Relaxed crystal structures

Sc2S3 (C2/m), relaxed in r2SCAN+rVV10:
{"group": "C2/m", "cell": {"a": 6.376, "b": 11.029, "c": 6.335, "beta": 109.55}, "sites": [["Sc", "2b", 0, 0.5, 0], ["Sc", "2c", 0, 0, 0.5], ["Sc", "4h", 0, 0.6674, 0.5], ["S", "4i", 0.2601, 0, 0.2542], ["S", "8j", 0.2488, 0.3372, 0.2575]]}

Sc2SeS2 (C2/m), relaxed in r2SCAN+rVV10:
{"group": "C2/m", "cell": {"a": 6.516, "b": 11.105, "c": 6.512, "beta": 111.41}, "sites": [["Sc", "2b", 0, 0.5, 0], ["Sc", "2c", 0, 0, 0.5], ["Sc", "4h", 0, 0.671, 0.5], ["Se", "4i", 0.2437, 0, 0.2384], ["S", "8j", 0.2419, 0.3381, 0.2646]]}

P4S3 (R3m), relaxed in r2SCAN+rVV10:
{"group": "R3m", "cell": {"a": 9.636, "c": 6.281}, "sites": [["P", "3a", 0, 0, 0.462], ["P", "9b", 0.0779, -0.0779, -0.0177], ["S", "9b", 0.1117, -0.1117, 0.3046]]}

Sc2SeS2 (C2/c), relaxed in r2SCAN+rVV10:
{"group": "C2/c", "cell": {"a": 11.324, "b": 6.522, "c": 7.143, "beta": 123.67}, "sites": [["Sc", "8f", 0.1, 0.7585, 0.0369], ["Se", "4e", 0, 0.5678, 0.25], ["S", "8f", 0.1536, 0.095, 0.252]]}
